Relaxed surfaces of HgLi2Cl4 (Cmmm)

Miller indices refer to the conventional cell with roughly a = 7.5 Å, b = 10.2 Å, c = 3.8 Å. A slab's termination, or an adsorbate's site, needn't be the most stable one. Unless it was free, the lattice is the bulk crystal's, which may come from another functional.

A (010) slab (12 Cl, 3 Hg and 6 Li atoms), relaxed in r2SCAN+rVV10 with the first 7 atoms held:
21
Lattice="3.7456 0 0 0 7.2726 0 0 0 27.3757" pbc="T T F"
Cl 0 0 12.413
Li 1.873 1.818 12.383
Cl 0 3.636 12.352
Li 1.873 5.454 12.383
Cl 1.873 1.762 15.024
Hg 0 3.636 15.024
Cl 1.873 5.511 15.024
Cl 3.48 3.636 6.951
Cl 0.365 0 7.086
Li 1.6 2.101 7.343
Li 1.6 5.171 7.343
Hg 3.72 0 9.704
Cl 1.878 1.891 9.8
Cl 1.879 5.382 9.8
Cl 0 0 17.623
Li 1.829 1.782 17.646
Li 1.917 5.504 17.622
Cl 3.742 3.64 17.705
Hg 0.01 7.271 20.403
Cl 1.515 1.835 20.461
Cl 2.245 5.441 20.489

A (110) slab (24 Cl, 6 Hg and 12 Li atoms), relaxed in r2SCAN+rVV10:
42
Lattice="6.4127 0 0 0 7.4912 0 0 0 32.1109" pbc="T T F"
Li 5.148 1.873 7.645
Cl 0.974 1.873 8.305
Cl 4.154 0.065 8.637
Cl 4.154 3.68 8.637
Cl 1.192 5.618 8.554
Hg 0.042 3.783 9.996
Hg 0.042 7.454 9.996
Li 3.237 5.618 10.053
Li 3.315 1.873 10.258
Cl 2.184 0.021 11.592
Cl 5.447 1.873 11.572
Cl 2.184 3.724 11.592
Cl 5.358 5.618 11.594
Li 1.143 1.873 13.066
Li 1.107 5.618 13.061
Cl 3.355 1.873 14.506
Cl 0.084 3.747 14.548
Cl 3.343 5.618 14.509
Cl 0.084 7.49 14.548
Hg 2.289 0 16.055
Li 5.494 1.873 16.052
Hg 2.289 3.746 16.055
Li 5.496 5.618 16.058
Cl 4.494 0.001 17.563
Cl 1.235 1.873 17.602
Cl 4.494 3.745 17.563
Cl 1.222 5.618 17.605
Li 3.47 1.873 19.049
Li 3.435 5.618 19.044
Cl 5.632 1.873 20.517
Cl 2.393 3.767 20.519
Cl 5.543 5.618 20.539
Cl 2.393 7.47 20.519
Li 1.263 5.618 21.853
Hg 4.536 0.038 22.115
Li 1.341 1.873 22.058
Hg 4.536 3.708 22.115
Cl 0.424 3.811 23.474
Cl 0.424 7.426 23.474
Cl 3.385 1.873 23.557
Cl 3.603 5.618 23.806
Li 5.842 5.618 24.466

A (010) slab (16 Cl, 4 Hg and 8 Li atoms), relaxed in r2SCAN+rVV10 with the first 7 atoms held:
28
Lattice="3.7456 0 0 0 7.2726 0 0 0 32.6577" pbc="T T F"
Cl 1.873 1.762 15.024
Hg 0 3.636 15.024
Cl 1.873 5.511 15.024
Cl 0 0 17.634
Li 1.873 1.818 17.665
Cl 0 3.636 17.695
Li 1.873 5.454 17.665
Cl 3.473 3.641 6.923
Cl 0.401 0.005 7.039
Li 1.593 2.119 7.329
Li 1.595 5.165 7.323
Hg 3.71 0.001 9.637
Cl 1.877 1.892 9.776
Cl 1.875 5.382 9.772
Cl 3.741 -0.001 12.346
Li 1.867 1.8 12.401
Cl 0.004 3.636 12.365
Li 1.867 5.472 12.399
Cl 1.874 1.872 20.297
Cl 1.871 5.402 20.305
Hg 0 7.27 20.313
Li 1.915 1.872 22.894
Cl 0 3.637 22.902
Li 1.828 5.419 22.932
Cl 3.743 0.013 22.992
Hg 0.023 3.622 25.686
Cl 1.528 5.459 25.735
Cl 2.257 1.795 25.782
